Relaxed structures: I41/amd MoB(001) on P42/mnm ZnF2(100)

3 cells of MoB(001) on 2 of ZnF2(100), with [010] along [001]; the film is strained by +0.5% and +0.2% in the plane and −0.1% along its normal. The learned potential PET-MAD placed the film on the substrate, for up to three pairs of terminations. DFT then relaxed up to 6 Å on each side of the interface, with the rest of the substrate held and the rest of the film rigid, and the same atoms of each slab alone.

The interface (18 B, 32 F, 18 Mo and 16 Zn atoms), relaxed in r2SCAN+rVV10:
84
Lattice="3.132 0 0 0 9.3659 0 0 0 44.8" pbc="T T F"
F 3.129 1.724 6.887
F 3.129 6.408 6.887
Zn 1.564 2.306 7.86
Zn 1.564 6.989 7.86
F 3.131 3.37 8.736
F 3.131 8.053 8.736
F 1.568 0.973 9.35
F 1.568 5.656 9.35
Zn 0.001 0.006 10.235
Zn 0.001 4.689 10.235
F 1.568 3.748 11.138
F 1.568 8.43 11.138
F 0 1.41 11.673
F 0 6.093 11.673
Zn 1.566 2.341 12.58
Zn 1.566 7.024 12.58
F 0 3.265 13.503
F 0 7.948 13.503
F 1.566 0.923 13.998
F 1.566 5.606 13.998
Zn 0 0 14.921
Zn 0 4.683 14.921
F 1.566 3.76 15.845
F 1.566 8.443 15.845
F 0 1.418 16.339
F 0 6.101 16.339
Zn 1.566 2.341 17.263
Zn 1.566 7.024 17.263
F 0 3.265 18.186
F 0 7.948 18.186
F 1.566 0.923 18.681
F 1.566 5.606 18.681
Zn 0 0 19.604
Zn 0 4.683 19.604
F 1.566 8.451 20.448
F 1.566 3.716 20.543
F 0 6.138 20.978
F 0 1.322 21.166
Zn 1.566 7.105 21.863
Zn 1.566 2.284 22.049
F 0 8.082 22.723
F 0 3.258 22.859
F 1.566 5.64 23.191
F 1.566 0.87 23.723
Zn 0 4.872 24.163
Zn 0 9.097 24.463
F 1.566 7.616 24.811
F 1.566 3.87 24.892
B 0.001 5.778 26.633
B 0.001 8.961 26.686
B 0 2.64 26.777
Mo 1.566 7.36 26.95
Mo 1.566 4.198 27.013
Mo 1.566 1.125 27.063
Mo 0 5.799 28.866
Mo 0 8.895 28.896
Mo 0 2.699 28.959
B 1.567 1.111 29.556
B 1.567 4.252 29.58
B 1.567 7.35 29.559
B 1.567 2.677 30.647
B 1.567 5.804 30.605
B 1.567 8.918 30.603
Mo 0 1.104 31.331
Mo 0 4.252 31.338
Mo 0 7.36 31.319
Mo 1.567 2.678 33.1
Mo 1.567 5.8 33.1
Mo 1.567 8.922 33.1
B 0 1.115 33.795
B 0 4.237 33.795
B 0 7.359 33.795
B 1.566 1.114 34.87
B 1.566 4.236 34.87
B 1.566 7.358 34.87
Mo 0.001 2.676 35.496
Mo 0.001 5.798 35.496
Mo 0.001 8.919 35.496
Mo 1.567 1.116 37.392
Mo 1.567 4.238 37.392
Mo 1.567 7.36 37.392
B 0.003 2.68 37.721
B 0.003 5.802 37.721
B 0.003 8.924 37.721

The strained slab of I41/amd MoB(001) alone (18 B and 18 Mo atoms), relaxed in r2SCAN+rVV10:
36
Lattice="3.132 0 0 0 9.3659 0 0 0 25.6" pbc="T T F"
B 0.002 2.809 7.236
B 0.002 5.931 7.236
B 0.002 9.053 7.236
Mo 1.568 1.248 7.65
Mo 1.568 4.37 7.65
Mo 1.568 7.492 7.65
Mo 0.002 2.809 9.498
Mo 0.002 5.931 9.498
Mo 0.002 9.053 9.498
B 1.568 1.248 10.164
B 1.568 4.37 10.164
B 1.568 7.492 10.164
B 1.568 2.809 11.212
B 1.568 5.931 11.212
B 1.568 9.053 11.212
Mo 0.002 1.248 11.911
Mo 0.002 4.37 11.911
Mo 0.002 7.492 11.911
Mo 1.568 2.809 13.689
Mo 1.568 5.931 13.689
Mo 1.568 9.053 13.689
B 0.002 1.247 14.384
B 0.002 4.369 14.384
B 0.002 7.49 14.384
B 1.568 1.245 15.459
B 1.568 4.367 15.459
B 1.568 7.489 15.459
Mo 0.003 2.807 16.085
Mo 0.003 5.929 16.085
Mo 0.003 9.051 16.085
Mo 1.569 1.248 17.981
Mo 1.569 4.37 17.981
Mo 1.569 7.492 17.981
B 0.004 2.811 18.31
B 0.004 5.933 18.31
B 0.004 9.055 18.31
